Relaxed structures from a DFT study of SrTiO3 (Pm-3m); cubic perovskite structure, in tension along [111]

They can include metastable forms, forms that only their symmetry keeps from distorting, and reference structures, such as a clean host or a free molecule. Many lattices were held, and may come from another functional.

The crystal (SrTiO3), relaxed in r2SCAN with its tensile strain held at 1% and its other strains free:
{"group": "R-3m", "cell": {"a": 5.512, "c": 6.834}, "sites": [["O", "9e", 0, 0.5, 0], ["Sr", "3a", 0, 0, 0], ["Ti", "3b", 0, 0, 0.5]]}

The crystal (SrTiO3), relaxed in r2SCAN with its tensile strain held at 2.5% and its other strains free:
{"group": "R-3m", "cell": {"a": 5.493, "c": 6.935}, "sites": [["O", "9e", 0, 0.5, 0], ["Sr", "3a", 0, 0, 0], ["Ti", "3b", 0, 0, 0.5]]}

The crystal (SrTiO3), relaxed in r2SCAN with its tensile strain held at 5% and its other strains free:
{"group": "R-3m", "cell": {"a": 5.464, "c": 7.104}, "sites": [["O", "9e", 0, 0.5, 0], ["Sr", "3a", 0, 0, 0], ["Ti", "3b", 0, 0, 0.5]]}

The crystal (SrTiO3), relaxed in r2SCAN with its tensile strain held at 7.5% and its other strains free:
{"group": "R-3m", "cell": {"a": 5.438, "c": 7.274}, "sites": [["O", "9e", 0, 0.5, 0], ["Sr", "3a", 0, 0, 0], ["Ti", "3b", 0, 0, 0.5]]}

The crystal (SrTiO3), relaxed in r2SCAN with its tensile strain held at 10% and its other strains free:
{"group": "R-3m", "cell": {"a": 5.412, "c": 7.443}, "sites": [["O", "9e", 0, 0.5, 0], ["Sr", "3a", 0, 0, 0], ["Ti", "3b", 0, 0, 0.5]]}

The crystal (SrTiO3), relaxed in r2SCAN with its tensile strain held at 12.5% and its other strains free:
{"group": "R-3m", "cell": {"a": 5.389, "c": 7.612}, "sites": [["O", "9e", 0, 0.5, 0], ["Sr", "3a", 0, 0, 0], ["Ti", "3b", 0, 0, 0.5]]}

The crystal (SrTiO3), relaxed in r2SCAN with its tensile strain held at 15% and its other strains free:
{"group": "R-3m", "cell": {"a": 5.368, "c": 7.781}, "sites": [["O", "9e", 0, 0.5, 0], ["Sr", "3a", 0, 0, 0], ["Ti", "3b", 0, 0, 0.5]]}

The crystal (SrTiO3), relaxed in r2SCAN with its tensile strain held at 17.5% and its other strains free:
{"group": "R-3m", "cell": {"a": 5.349, "c": 7.95}, "sites": [["O", "9e", 0, 0.5, 0], ["Sr", "3a", 0, 0, 0], ["Ti", "3b", 0, 0, 0.5]]}

The crystal (SrTiO3), relaxed in r2SCAN with its tensile strain held at 20% and its other strains free:
{"group": "R-3m", "cell": {"a": 5.332, "c": 8.119}, "sites": [["O", "9e", 0, 0.5, 0], ["Sr", "3a", 0, 0, 0], ["Ti", "3b", 0, 0, 0.5]]}

The crystal (SrTiO3), relaxed in r2SCAN with its tensile strain held at 22.5% and its other strains free:
{"group": "R-3m", "cell": {"a": 5.316, "c": 8.288}, "sites": [["O", "9e", 0, 0.5, 0], ["Sr", "3a", 0, 0, 0], ["Ti", "3b", 0, 0, 0.5]]}

The crystal (SrTiO3), relaxed in r2SCAN with its tensile strain held at 25% and its other strains free:
{"group": "R-3m", "cell": {"a": 5.303, "c": 8.458}, "sites": [["O", "9e", 0, 0.5, 0], ["Sr", "3a", 0, 0, 0], ["Ti", "3b", 0, 0, 0.5]]}

The crystal (SrTiO3), relaxed in r2SCAN with its tensile strain held at 27.5% and its other strains free:
{"group": "R-3m", "cell": {"a": 5.29, "c": 8.627}, "sites": [["O", "9e", 0, 0.5, 0], ["Sr", "3a", 0, 0, 0], ["Ti", "3b", 0, 0, 0.5]]}

The crystal (SrTiO3), relaxed in r2SCAN with its tensile strain held at 30% and its other strains free:
{"group": "R-3m", "cell": {"a": 5.28, "c": 8.796}, "sites": [["O", "9e", 0, 0.5, 0], ["Sr", "3a", 0, 0, 0], ["Ti", "3b", 0, 0, 0.5]]}

The crystal (SrTiO3), relaxed in r2SCAN with its tensile strain held at 32.5% and its other strains free:
{"group": "R-3m", "cell": {"a": 5.27, "c": 8.965}, "sites": [["O", "9e", 0, 0.5, 0], ["Sr", "3a", 0, 0, 0], ["Ti", "3b", 0, 0, 0.5]]}

The crystal (SrTiO3), relaxed in r2SCAN with its tensile strain held at 35% and its other strains free:
{"group": "R-3m", "cell": {"a": 5.262, "c": 9.134}, "sites": [["O", "9e", 0, 0.5, 0], ["Sr", "3a", 0, 0, 0], ["Ti", "3b", 0, 0, 0.5]]}

The crystal (SrTiO3), relaxed in r2SCAN with its tensile strain held at 37.5% and its other strains free:
{"group": "R-3m", "cell": {"a": 5.255, "c": 9.303}, "sites": [["O", "9e", 0, 0.5, 0], ["Sr", "3a", 0, 0, 0], ["Ti", "3b", 0, 0, 0.5]]}

The crystal (SrTiO3), relaxed in r2SCAN with its tensile strain held at 40% and its other strains free:
{"group": "R-3m", "cell": {"a": 5.248, "c": 9.473}, "sites": [["O", "9e", 0, 0.5, 0], ["Sr", "3a", 0, 0, 0], ["Ti", "3b", 0, 0, 0.5]]}

The crystal (SrTiO3), relaxed in r2SCAN with its tensile strain held at 42.5% and its other strains free:
{"group": "R-3m", "cell": {"a": 5.24, "c": 9.642}, "sites": [["O", "9e", 0, 0.5, 0], ["Sr", "3a", 0, 0, 0], ["Ti", "3b", 0, 0, 0.5]]}

The crystal (SrTiO3), relaxed in r2SCAN with its tensile strain held at 47.5% and its other strains free:
{"group": "R-3m", "cell": {"a": 5.226, "c": 9.98}, "sites": [["O", "9e", 0, 0.5, 0], ["Sr", "3a", 0, 0, 0], ["Ti", "3b", 0, 0, 0.5]]}

The crystal (SrTiO3), relaxed in r2SCAN with its tensile strain held at 50% and its other strains free:
{"group": "R-3m", "cell": {"a": 5.215, "c": 10.149}, "sites": [["O", "9e", 0, 0.5, 0], ["Sr", "3a", 0, 0, 0], ["Ti", "3b", 0, 0, 0.5]]}

The crystal (SrTiO3), relaxed in r2SCAN with its tensile strain held at 52.5% and its other strains free:
{"group": "R-3m", "cell": {"a": 5.205, "c": 10.318}, "sites": [["O", "9e", 0, 0.5, 0], ["Sr", "3a", 0, 0, 0], ["Ti", "3b", 0, 0, 0.5]]}

The crystal (SrTiO3), relaxed in r2SCAN with its tensile strain held at 55% and its other strains free:
{"group": "R-3m", "cell": {"a": 5.195, "c": 10.487}, "sites": [["O", "9e", 0, 0.5, 0], ["Sr", "3a", 0, 0, 0], ["Ti", "3b", 0, 0, 0.5]]}

The crystal (SrTiO3), relaxed in r2SCAN with its tensile strain held at 45% and its other strains free:
{"group": "R-3m", "cell": {"a": 5.232, "c": 9.811}, "sites": [["O", "9e", 0, 0.5, 0], ["Sr", "3a", 0, 0, 0], ["Ti", "3b", 0, 0, 0.5]]}

The crystal (SrTiO3), relaxed in PBEsol with its tensile strain held at 1% and its other strains free:
{"group": "R-3m", "cell": {"a": 5.491, "c": 6.808}, "sites": [["O", "9e", 0, 0.5, 0], ["Sr", "3a", 0, 0, 0], ["Ti", "3b", 0, 0, 0.5]]}

The crystal (SrTiO3), relaxed in PBEsol with its tensile strain held at 2.5% and its other strains free:
{"group": "R-3m", "cell": {"a": 5.471, "c": 6.909}, "sites": [["O", "9e", 0, 0.5, 0], ["Sr", "3a", 0, 0, 0], ["Ti", "3b", 0, 0, 0.5]]}

The crystal (SrTiO3), relaxed in PBEsol with its tensile strain held at 5% and its other strains free:
{"group": "R-3m", "cell": {"a": 5.442, "c": 7.078}, "sites": [["O", "9e", 0, 0.5, 0], ["Sr", "3a", 0, 0, 0], ["Ti", "3b", 0, 0, 0.5]]}

The crystal (SrTiO3), relaxed in PBEsol with its tensile strain held at 7.5% and its other strains free:
{"group": "R-3m", "cell": {"a": 5.412, "c": 7.246}, "sites": [["O", "9e", 0, 0.5, 0], ["Sr", "3a", 0, 0, 0], ["Ti", "3b", 0, 0, 0.5]]}

The crystal (SrTiO3), relaxed in PBEsol with its tensile strain held at 10% and its other strains free:
{"group": "R-3m", "cell": {"a": 5.386, "c": 7.415}, "sites": [["O", "9e", 0, 0.5, 0], ["Sr", "3a", 0, 0, 0], ["Ti", "3b", 0, 0, 0.5]]}

The crystal (SrTiO3), relaxed in PBEsol with its tensile strain held at 12.5% and its other strains free:
{"group": "R-3m", "cell": {"a": 5.362, "c": 7.583}, "sites": [["O", "9e", 0, 0.5, 0], ["Sr", "3a", 0, 0, 0], ["Ti", "3b", 0, 0, 0.5]]}

The crystal (SrTiO3), relaxed in PBEsol with its tensile strain held at 15% and its other strains free:
{"group": "R-3m", "cell": {"a": 5.34, "c": 7.752}, "sites": [["O", "9e", 0, 0.5, 0], ["Sr", "3a", 0, 0, 0], ["Ti", "3b", 0, 0, 0.5]]}

The crystal (SrTiO3), relaxed in PBEsol with its tensile strain held at 17.5% and its other strains free:
{"group": "R-3m", "cell": {"a": 5.319, "c": 7.92}, "sites": [["O", "9e", 0, 0.5, 0], ["Sr", "3a", 0, 0, 0], ["Ti", "3b", 0, 0, 0.5]]}

The crystal (SrTiO3), relaxed in PBEsol with its tensile strain held at 20% and its other strains free:
{"group": "R-3m", "cell": {"a": 5.301, "c": 8.089}, "sites": [["O", "9e", 0, 0.5, 0], ["Sr", "3a", 0, 0, 0], ["Ti", "3b", 0, 0, 0.5]]}

The crystal (SrTiO3), relaxed in PBEsol with its tensile strain held at 22.5% and its other strains free:
{"group": "R-3m", "cell": {"a": 5.284, "c": 8.257}, "sites": [["O", "9e", 0, 0.5, 0], ["Sr", "3a", 0, 0, 0], ["Ti", "3b", 0, 0, 0.5]]}

The crystal (SrTiO3), relaxed in PBEsol with its tensile strain held at 25% and its other strains free:
{"group": "R-3m", "cell": {"a": 5.269, "c": 8.426}, "sites": [["O", "9e", 0, 0.5, 0], ["Sr", "3a", 0, 0, 0], ["Ti", "3b", 0, 0, 0.5]]}

The crystal (SrTiO3), relaxed in PBEsol with its tensile strain held at 27.5% and its other strains free:
{"group": "R-3m", "cell": {"a": 5.256, "c": 8.594}, "sites": [["O", "9e", 0, 0.5, 0], ["Sr", "3a", 0, 0, 0], ["Ti", "3b", 0, 0, 0.5]]}

The crystal (SrTiO3), relaxed in PBEsol with its tensile strain held at 30% and its other strains free:
{"group": "R-3m", "cell": {"a": 5.244, "c": 8.763}, "sites": [["O", "9e", 0, 0.5, 0], ["Sr", "3a", 0, 0, 0], ["Ti", "3b", 0, 0, 0.5]]}

The crystal (SrTiO3), relaxed in PBEsol with its tensile strain held at 32.5% and its other strains free:
{"group": "R-3m", "cell": {"a": 5.233, "c": 8.932}, "sites": [["O", "9e", 0, 0.5, 0], ["Sr", "3a", 0, 0, 0], ["Ti", "3b", 0, 0, 0.5]]}

The crystal (SrTiO3), relaxed in PBEsol with its tensile strain held at 35% and its other strains free:
{"group": "R-3m", "cell": {"a": 5.223, "c": 9.1}, "sites": [["O", "9e", 0, 0.5, 0], ["Sr", "3a", 0, 0, 0], ["Ti", "3b", 0, 0, 0.5]]}

The crystal (SrTiO3), relaxed in PBEsol with its tensile strain held at 37.5% and its other strains free:
{"group": "R-3m", "cell": {"a": 5.213, "c": 9.269}, "sites": [["O", "9e", 0, 0.5, 0], ["Sr", "3a", 0, 0, 0], ["Ti", "3b", 0, 0, 0.5]]}

The crystal (SrTiO3), relaxed in PBEsol with its tensile strain held at 40% and its other strains free:
{"group": "R-3m", "cell": {"a": 5.205, "c": 9.437}, "sites": [["O", "9e", 0, 0.5, 0], ["Sr", "3a", 0, 0, 0], ["Ti", "3b", 0, 0, 0.5]]}

The crystal (SrTiO3), relaxed in PBEsol with its tensile strain held at 42.5% and its other strains free:
{"group": "R-3m", "cell": {"a": 5.194, "c": 9.606}, "sites": [["O", "9e", 0, 0.5, 0], ["Sr", "3a", 0, 0, 0], ["Ti", "3b", 0, 0, 0.5]]}

The crystal (SrTiO3), relaxed in PBEsol with its tensile strain held at 47.5% and its other strains free:
{"group": "R-3m", "cell": {"a": 5.172, "c": 9.943}, "sites": [["O", "9e", 0, 0.5, 0], ["Sr", "3a", 0, 0, 0], ["Ti", "3b", 0, 0, 0.5]]}

The crystal (SrTiO3), relaxed in PBEsol with its tensile strain held at 50% and its other strains free:
{"group": "R-3m", "cell": {"a": 5.159, "c": 10.111}, "sites": [["O", "9e", 0, 0.5, 0], ["Sr", "3a", 0, 0, 0], ["Ti", "3b", 0, 0, 0.5]]}

The crystal (SrTiO3), relaxed in PBEsol with its tensile strain held at 52.5% and its other strains free:
{"group": "R-3m", "cell": {"a": 5.141, "c": 10.28}, "sites": [["O", "9e", 0, 0.5, 0], ["Sr", "3a", 0, 0, 0], ["Ti", "3b", 0, 0, 0.5]]}

The crystal (SrTiO3), relaxed in PBEsol with its tensile strain held at 45% and its other strains free:
{"group": "R-3m", "cell": {"a": 5.182, "c": 9.774}, "sites": [["O", "9e", 0, 0.5, 0], ["Sr", "3a", 0, 0, 0], ["Ti", "3b", 0, 0, 0.5]]}

The crystal (SrTiO3), relaxed in RPBE with its tensile strain held at 1% and its other strains free:
{"group": "R-3m", "cell": {"a": 5.604, "c": 6.948}, "sites": [["O", "9e", 0, 0.5, 0], ["Sr", "3a", 0, 0, 0], ["Ti", "3b", 0, 0, 0.5]]}

The crystal (SrTiO3), relaxed in RPBE with its tensile strain held at 2.5% and its other strains free:
{"group": "R-3m", "cell": {"a": 5.586, "c": 7.051}, "sites": [["O", "9e", 0, 0.5, 0], ["Sr", "3a", 0, 0, 0], ["Ti", "3b", 0, 0, 0.5]]}

The crystal (SrTiO3), relaxed in RPBE with its tensile strain held at 5% and its other strains free:
{"group": "R-3m", "cell": {"a": 5.558, "c": 7.223}, "sites": [["O", "9e", 0, 0.5, 0], ["Sr", "3a", 0, 0, 0], ["Ti", "3b", 0, 0, 0.5]]}

The crystal (SrTiO3), relaxed in RPBE with its tensile strain held at 7.5% and its other strains free:
{"group": "R-3m", "cell": {"a": 5.533, "c": 7.395}, "sites": [["O", "9e", 0, 0.5, 0], ["Sr", "3a", 0, 0, 0], ["Ti", "3b", 0, 0, 0.5]]}

The crystal (SrTiO3), relaxed in RPBE with its tensile strain held at 10% and its other strains free:
{"group": "R-3m", "cell": {"a": 5.509, "c": 7.567}, "sites": [["O", "9e", 0, 0.5, 0], ["Sr", "3a", 0, 0, 0], ["Ti", "3b", 0, 0, 0.5]]}

The crystal (SrTiO3), relaxed in RPBE with its tensile strain held at 12.5% and its other strains free:
{"group": "R-3m", "cell": {"a": 5.487, "c": 7.739}, "sites": [["O", "9e", 0, 0.5, 0], ["Sr", "3a", 0, 0, 0], ["Ti", "3b", 0, 0, 0.5]]}

The crystal (SrTiO3), relaxed in RPBE with its tensile strain held at 15% and its other strains free:
{"group": "R-3m", "cell": {"a": 5.467, "c": 7.911}, "sites": [["O", "9e", 0, 0.5, 0], ["Sr", "3a", 0, 0, 0], ["Ti", "3b", 0, 0, 0.5]]}

The crystal (SrTiO3), relaxed in RPBE with its tensile strain held at 17.5% and its other strains free:
{"group": "R-3m", "cell": {"a": 5.449, "c": 8.083}, "sites": [["O", "9e", 0, 0.5, 0], ["Sr", "3a", 0, 0, 0], ["Ti", "3b", 0, 0, 0.5]]}

The crystal (SrTiO3), relaxed in RPBE with its tensile strain held at 20% and its other strains free:
{"group": "R-3m", "cell": {"a": 5.433, "c": 8.255}, "sites": [["O", "9e", 0, 0.5, 0], ["Sr", "3a", 0, 0, 0], ["Ti", "3b", 0, 0, 0.5]]}

The crystal (SrTiO3), relaxed in RPBE with its tensile strain held at 22.5% and its other strains free:
{"group": "R-3m", "cell": {"a": 5.419, "c": 8.427}, "sites": [["O", "9e", 0, 0.5, 0], ["Sr", "3a", 0, 0, 0], ["Ti", "3b", 0, 0, 0.5]]}

The crystal (SrTiO3), relaxed in RPBE with its tensile strain held at 25% and its other strains free:
{"group": "R-3m", "cell": {"a": 5.406, "c": 8.599}, "sites": [["O", "9e", 0, 0.5, 0], ["Sr", "3a", 0, 0, 0], ["Ti", "3b", 0, 0, 0.5]]}

The crystal (SrTiO3), relaxed in RPBE with its tensile strain held at 27.5% and its other strains free:
{"group": "R-3m", "cell": {"a": 5.395, "c": 8.771}, "sites": [["O", "9e", 0, 0.5, 0], ["Sr", "3a", 0, 0, 0], ["Ti", "3b", 0, 0, 0.5]]}

The crystal (SrTiO3), relaxed in RPBE with its tensile strain held at 30% and its other strains free:
{"group": "R-3m", "cell": {"a": 5.386, "c": 8.943}, "sites": [["O", "9e", 0, 0.5, 0], ["Sr", "3a", 0, 0, 0], ["Ti", "3b", 0, 0, 0.5]]}

The crystal (SrTiO3), relaxed in RPBE with its tensile strain held at 32.5% and its other strains free:
{"group": "R-3m", "cell": {"a": 5.378, "c": 9.115}, "sites": [["O", "9e", 0, 0.5, 0], ["Sr", "3a", 0, 0, 0], ["Ti", "3b", 0, 0, 0.5]]}

The crystal (SrTiO3), relaxed in RPBE with its tensile strain held at 35% and its other strains free:
{"group": "R-3m", "cell": {"a": 5.371, "c": 9.287}, "sites": [["O", "9e", 0, 0.5, 0], ["Sr", "3a", 0, 0, 0], ["Ti", "3b", 0, 0, 0.5]]}

The crystal (SrTiO3), relaxed in RPBE with its tensile strain held at 37.5% and its other strains free:
{"group": "R-3m", "cell": {"a": 5.363, "c": 9.459}, "sites": [["O", "9e", 0, 0.5, 0], ["Sr", "3a", 0, 0, 0], ["Ti", "3b", 0, 0, 0.5]]}

The crystal (SrTiO3), relaxed in RPBE with its tensile strain held at 40% and its other strains free:
{"group": "R-3m", "cell": {"a": 5.356, "c": 9.631}, "sites": [["O", "9e", 0, 0.5, 0], ["Sr", "3a", 0, 0, 0], ["Ti", "3b", 0, 0, 0.5]]}

The crystal (SrTiO3), relaxed in RPBE with its tensile strain held at 42.5% and its other strains free:
{"group": "R-3m", "cell": {"a": 5.35, "c": 9.803}, "sites": [["O", "9e", 0, 0.5, 0], ["Sr", "3a", 0, 0, 0], ["Ti", "3b", 0, 0, 0.5]]}

The crystal (SrTiO3), relaxed in RPBE with its tensile strain held at 47.5% and its other strains free:
{"group": "R-3m", "cell": {"a": 5.333, "c": 10.146}, "sites": [["O", "9e", 0, 0.5, 0], ["Sr", "3a", 0, 0, 0], ["Ti", "3b", 0, 0, 0.5]]}

The crystal (SrTiO3), relaxed in RPBE with its tensile strain held at 50% and its other strains free:
{"group": "R-3m", "cell": {"a": 5.324, "c": 10.318}, "sites": [["O", "9e", 0, 0.5, 0], ["Sr", "3a", 0, 0, 0], ["Ti", "3b", 0, 0, 0.5]]}

The crystal (SrTiO3), relaxed in RPBE with its tensile strain held at 52.5% and its other strains free:
{"group": "R-3m", "cell": {"a": 5.316, "c": 10.49}, "sites": [["O", "9e", 0, 0.5, 0], ["Sr", "3a", 0, 0, 0], ["Ti", "3b", 0, 0, 0.5]]}

The crystal (SrTiO3), relaxed in RPBE with its tensile strain held at 45% and its other strains free:
{"group": "R-3m", "cell": {"a": 5.341, "c": 9.975}, "sites": [["O", "9e", 0, 0.5, 0], ["Sr", "3a", 0, 0, 0], ["Ti", "3b", 0, 0, 0.5]]}
